Relaxed structures from a DFT study of a free-standing 0.55 nm diameter [110] nanowire of Au (Fm-3m); 4 atoms per repeat

They can include metastable forms, forms that only their symmetry keeps from distorting, and reference structures, such as a clean host or a free molecule. Many lattices were held, and may come from another functional.

A wire (4 Au atoms), relaxed in PBEsol:
4
Lattice="2.9184 0 0 0 15.1 0 0 -7.55 13.077" pbc="T F F"
Au 0.024 4.628 5.253
Au 1.484 2.294 5.557
Au 1.486 5.256 7.519
Au 0.027 2.922 7.825

A wire (4 Au atoms), relaxed in r2SCAN:
4
Lattice="2.9184 0 0 0 15.1 0 0 -7.55 13.077" pbc="T F F"
Au 0 4.748 5.159
Au 1.459 2.4 5.568
Au 1.459 5.15 7.509
Au 0 2.802 7.918
